Relaxed surfaces of MgGa2S4 (I-4)

Miller indices refer to the conventional cell with roughly a = 5.5 Å, c = 10.3 Å. A slab's termination, or an adsorbate's site, needn't be the most stable one. Unless it was free, the lattice is the bulk crystal's, which may come from another functional.

A (101) slab (6 Ga, 3 Mg and 12 S atoms), relaxed in r2SCAN with the first 7 atoms held:
21
Lattice="5.5211 0 0 -2.7606 5.8052 0 0 0 27.5873" pbc="T T F"
S 1.294 5.049 12.017
Mg 2.761 3.18 12.644
S 1.32 1.298 13.294
Ga 0 5.426 13.858
S -1.294 3.679 14.551
Ga 0 1.867 15.072
S 4.201 0.067 15.57
S 3.973 1.851 7.078
Mg 5.285 0.218 8.103
S 1.344 3.93 8.464
Ga 2.851 2.239 8.896
S 1.516 0.524 9.753
Ga -0.029 4.456 10.182
S 4.194 2.691 10.76
S 1.26 2.405 16.944
Mg 2.765 0.582 17.437
S -1.32 4.424 18.19
Ga 0.034 2.647 18.828
Ga 2.438 4.76 19.445
S 4.176 0.941 19.486
S 1.404 3.182 20.535

A (100) slab (8 Ga, 4 Mg and 16 S atoms), relaxed in r2SCAN:
28
Lattice="5.5211 0 0 0 10.2137 0 0 0 25.4825" pbc="T T F"
S 3.942 1.186 7.008
S 1.363 3.891 7.245
Ga 2.789 2.491 8.292
Mg 5.227 0.368 8.752
Ga 0.309 4.667 8.959
S 4.06 3.769 9.877
S 1.276 6.467 9.925
S 1.515 1.382 9.975
S 4.075 8.854 10.064
Ga 2.711 0.006 11.317
Mg 2.788 5.179 11.406
Ga 5.503 7.673 11.395
S 4.035 1.36 12.626
S 1.432 8.893 12.663
S 1.328 3.786 12.819
S 4.247 6.467 12.856
Mg 5.493 0.072 14.077
Ga 2.778 2.566 14.087
Ga 0.049 5.112 14.165
S 4.207 3.747 15.418
S 1.246 6.489 15.508
S 1.485 1.36 15.557
S 4.222 8.876 15.606
Ga 2.451 9.773 16.524
Mg 3.054 5.475 16.73
Ga 5.493 7.598 17.191
S 1.397 8.998 18.238
S 4.34 6.293 18.474

A (211) slab (10 Ga, 5 Mg and 20 S atoms), relaxed in r2SCAN with the first 13 atoms held:
35
Lattice="6.4282 0 0 -0.685 10.0905 0 0 0 26.1261" pbc="T T F"
S 3.551 9.187 10.995
Ga 4.9 4.965 11.36
S 2.767 5.665 11.766
Mg 4.057 1.35 11.96
S 1.739 2.094 12.293
S 0.373 8.632 12.786
Ga 1.686 4.21 13.16
S 5.922 4.817 13.395
Ga 0.843 0.594 13.76
S 5.138 1.294 14.166
Mg 5.743 7.07 14.36
S 3.425 7.814 14.693
S 2.744 4.262 15.186
S 4.226 0.828 7.572
S 2.757 7.197 7.827
S 1.448 3.566 8.239
Mg -0.083 1.667 8.676
Ga 3.216 2.44 8.665
Ga 2.667 9.07 8.872
S 0.484 9.842 9.302
Mg 1.742 5.818 9.468
S 5.814 6.415 9.889
S 4.822 2.923 10.235
Ga 5.729 8.539 10.786
Ga 3.424 9.899 15.624
S 1.905 0.453 15.761
Ga 2.525 6.321 16.196
S 0.351 6.999 16.586
Mg 1.815 2.663 16.878
S 5.965 3.357 17.343
Ga 5.401 5.463 17.465
S 4.481 9.907 17.593
Ga 4.507 1.801 18.206
S 3.505 6.198 18.206
S 2.725 2.509 19.076

A (103) slab (8 Ga, 4 Mg and 16 S atoms), relaxed in r2SCAN with the first 12 atoms held:
28
Lattice="5.5211 0 0 -2.7606 9.7297 0 0 0 25.3192" pbc="T T F"
Ga 2.761 3.011 10.525
S 1.467 4.841 10.978
Ga 2.761 6.701 11.249
S 1.32 8.436 11.598
Mg 0 0.661 11.974
S 4.054 2.594 12.363
S -1.32 6.233 12.956
Ga 0 8.041 13.423
S 1.467 0.142 13.875
Ga 2.761 2.002 14.147
S 1.32 3.737 14.495
Mg 2.761 5.692 14.871
S 1.293 5.975 7.063
S 1.8 9.643 7.303
Ga 2.381 7.584 7.939
Ga -0.209 1.451 8.63
S 4.093 3.328 8.644
Mg 0.031 5.359 8.986
S -1.49 7.324 9.458
S 1.488 1.131 10.027
S 1.321 7.657 15.238
S 4.192 1.576 15.838
Ga 0.085 3.354 16.442
S -1.277 5.259 16.763
Ga -0.208 7.217 16.873
Mg 2.514 1.126 17.598
S 1.103 2.877 18.287
S -0.816 8.646 18.298
